Relaxed structures: P21/c ZrO2(11-1) on P2/c ZnWO4(111)

1 cell of ZrO2(11-1) on 1 of ZnWO4(111), with [101] along [10-1]; the film is strained by +2.9% and −1.8% in the plane and −0.1% along its normal. The learned potential PET-MAD placed the film on the substrate, for up to three pairs of terminations. DFT then relaxed up to 6 Å on each side of the interface, with the rest of the substrate held and the rest of the film rigid, and the same atoms of each slab alone.

The interface (104 O, 14 W, 14 Zn and 24 Zr atoms), relaxed in r2SCAN+rVV10:
156
Lattice="6.7971 0 0 -3.2245 6.6099 0 0 0 53.76" pbc="T T F"
O 1.477 5.177 7.289
O 1.612 1.672 8.153
O -0.623 3.363 8.23
O 4.915 1.088 8.655
W -0.049 1.79 8.819
O 3.626 6.224 8.814
W 1.76 5.603 8.9
Zn -1.629 5.016 8.988
Zn 3.259 2.14 9.174
O -0.016 5.888 9.562
O 2.137 3.988 9.67
O 4.613 3.623 10.316
O 0.216 1.984 10.558
O 2.879 1.577 11.032
O 1.833 6.398 11.166
Zn 1.628 3.274 11.583
O -1.826 6.003 11.658
W 0.067 6.542 11.659
O 0.031 4.478 11.927
W -1.823 3.938 12.044
Zn -0.139 0.627 12.084
O 3.156 4.148 12.552
O 5.282 2.303 12.691
O 1.135 1.973 13.188
O 3.483 0.231 13.407
O 2.921 6.532 13.93
O -1.77 4.66 14.047
Zn 4.814 1.545 14.538
O 1.377 4.329 14.608
W 3.202 4.873 14.551
W 1.415 2.227 14.941
O 3.24 2.772 14.885
Zn -0.197 5.555 14.955
O -0.41 2.44 15.446
O 1.696 0.569 15.562
O 4.359 0.259 16.085
O 3.483 5.127 16.304
O -0.652 4.818 16.827
O 1.454 2.947 16.944
W -0.371 3.16 17.448
Zn -1.983 6.441 17.435
O 4.601 2.615 17.505
W 4.64 0.513 17.838
O -0.332 1.058 17.781
Zn 3.028 3.841 17.851
O 2.815 0.726 18.342
O 1.696 5.465 18.459
O -2.438 5.155 18.982
O -0.09 3.413 19.201
O 2.573 3.104 19.724
O 4.679 1.233 19.84
W 2.854 1.446 20.345
Zn 1.241 4.728 20.331
O 1.028 0.901 20.401
Zn -0.545 2.127 20.748
W -2.157 5.409 20.735
O -0.332 5.954 20.678
O 2.815 5.622 21.239
O 4.921 3.751 21.356
O 0.786 3.442 21.878
O 3.138 1.698 22.091
O 5.803 1.387 22.616
O -2.116 6.134 22.744
Zn 4.454 3.002 23.231
O 1.028 5.796 23.318
W 2.86 6.35 23.252
W 1.066 3.705 23.622
O 2.889 4.242 23.576
Zn 2.684 0.416 23.651
O -0.767 3.912 24.117
O 1.364 2.051 24.239
O 4.018 1.691 24.744
O 3.144 6.597 24.995
O -1.126 6.288 25.548
O 1.076 4.39 25.665
Zn 0.974 1.387 26.128
O 4.246 3.994 26.133
W -0.771 4.617 26.102
W 4.3 1.873 26.517
O -0.64 2.462 26.459
Zn 2.718 5.234 26.495
O 4.355 0.134 26.92
O 2.568 2.264 27.055
O -0.751 4.83 27.873
O 3.257 6.187 28.124
O 4.737 2.085 28.603
O 1.379 4.084 28.9
O 2.647 0.605 29.026
Zr 1.196 6.139 29.085
Zr 2.773 2.658 29.387
Zr -0.655 3.354 29.587
Zr -2.281 6.24 29.73
O 4.159 4.189 29.866
O 0.712 1.863 30.075
O -0.347 5.237 30.416
O 2.422 6.375 30.653
O 2.976 2.162 31.351
O -0.94 2.989 31.722
O -2.127 6.461 31.915
Zr 0.979 2.037 32.247
O 1.313 4.119 32.355
Zr -0.64 5.05 32.527
Zr 2.635 5.695 32.639
Zr 4.271 2.05 32.938
O 0.726 6.599 32.864
O 4.123 4.271 33.255
O 6.201 1.107 33.44
O 2.285 1.917 33.827
O -0.467 4.614 34.51
O 2.419 5.438 34.904
O 4.494 2.269 35.078
Zr 4.346 4.485 35.408
O -2.132 6.542 35.544
Zr 5.969 0.848 35.68
Zr 2.45 1.507 35.821
O 0.528 2.423 35.958
Zr 0.848 4.48 36.094
O 3.924 0.085 36.423
O 2.775 3.527 36.598
O -1.137 4.35 36.992
O 6.133 0.437 37.674
O 2.222 1.26 38.069
O 1.073 4.702 38.243
Zr 4.149 0.307 38.572
O 4.468 2.365 38.709
Zr 2.548 3.28 38.845
Zr -0.971 3.94 38.986
O 3.904 4.856 39.122
Zr 0.651 0.303 39.258
O 0.502 2.518 39.588
O -0.646 5.959 39.762
O 5.464 0.173 40.156
O 2.712 2.87 40.839
O -1.199 3.693 41.233
O 0.875 0.538 41.402
Zr 0.727 2.745 41.722
O 1.05 4.788 41.839
Zr -0.875 5.727 41.999
Zr 2.412 6.339 42.169
O 3.713 0.685 42.286
Zr 4.024 2.763 42.413
O 3.903 4.962 42.749
O -0.841 1.793 42.946
O 2.024 2.56 43.338
O -0.674 5.272 43.976
O 2.194 6.155 44.345
O 4.257 3.006 44.523
Zr 5.666 1.526 45.033
Zr 4.123 5.155 45.035
O 0.795 0.625 45.25
Zr 2.223 2.24 45.3
O 0.237 3.026 45.564
Zr 0.486 5.183 45.594
O 3.806 0.85 45.924
O 2.448 4.203 46.01
O -1.278 5.095 46.474

The strained slab of P21/c ZrO2(11-1) alone (48 O and 24 Zr atoms), relaxed in r2SCAN+rVV10:
72
Lattice="6.7971 0 0 -3.2245 6.6099 0 0 0 32" pbc="T T F"
O 3.04 6.274 6.87
O 2.535 0.557 7.322
O 1.175 3.928 7.42
Zr 1.261 6.183 7.743
O 4.744 1.738 7.771
Zr 2.764 2.525 8.032
O 4.191 4.136 8.091
Zr -0.687 3.237 8.297
Zr -2.375 6.223 8.299
O 0.738 1.766 8.81
O -0.441 5.226 8.994
O 2.433 6.113 9.361
O 2.967 2.2 9.995
O -0.966 2.973 10.383
O -2.144 6.42 10.598
Zr 0.961 1.999 10.923
O 1.279 4.082 11.042
Zr -0.646 5.042 11.165
Zr 2.634 5.649 11.336
O 0.709 6.589 11.493
Zr 4.259 2.026 11.611
O 4.113 4.228 11.925
O 6.178 1.088 12.106
O 2.276 1.895 12.493
O -0.475 4.592 13.176
O 2.411 5.415 13.571
O 4.486 2.247 13.745
Zr 4.338 4.462 14.074
O -2.14 6.519 14.211
Zr 5.961 0.825 14.346
Zr 2.442 1.485 14.488
O 0.52 2.401 14.624
Zr 0.84 4.457 14.76
O 3.915 0.063 15.089
O 2.766 3.504 15.264
O -1.145 4.328 15.658
O 6.125 0.415 16.341
O 2.214 1.238 16.735
O 1.065 4.68 16.909
Zr 4.141 0.285 17.239
O 4.46 2.342 17.375
Zr 2.54 3.258 17.511
Zr -0.98 3.917 17.652
O 3.896 4.833 17.788
Zr 0.643 0.28 17.924
O 0.494 2.496 18.254
O -0.654 5.937 18.428
O 5.456 0.151 18.822
O 2.704 2.847 19.505
O -1.207 3.671 19.9
O 0.867 0.516 20.068
Zr 0.719 2.722 20.388
O 1.042 4.766 20.505
Zr -0.883 5.705 20.665
Zr 2.403 6.317 20.835
O 3.705 0.662 20.953
Zr 4.016 2.741 21.079
O 3.895 4.94 21.415
O -0.849 1.77 21.612
O 2.015 2.538 22.005
O -0.682 5.249 22.642
O 2.186 6.133 23.011
O 4.248 2.983 23.189
Zr 5.658 1.503 23.699
Zr 4.114 5.133 23.701
O 0.787 0.603 23.916
Zr 2.215 2.217 23.966
O 0.229 3.004 24.23
Zr 0.478 5.16 24.26
O 3.798 0.828 24.591
O 2.44 4.181 24.676
O -1.286 5.073 25.14
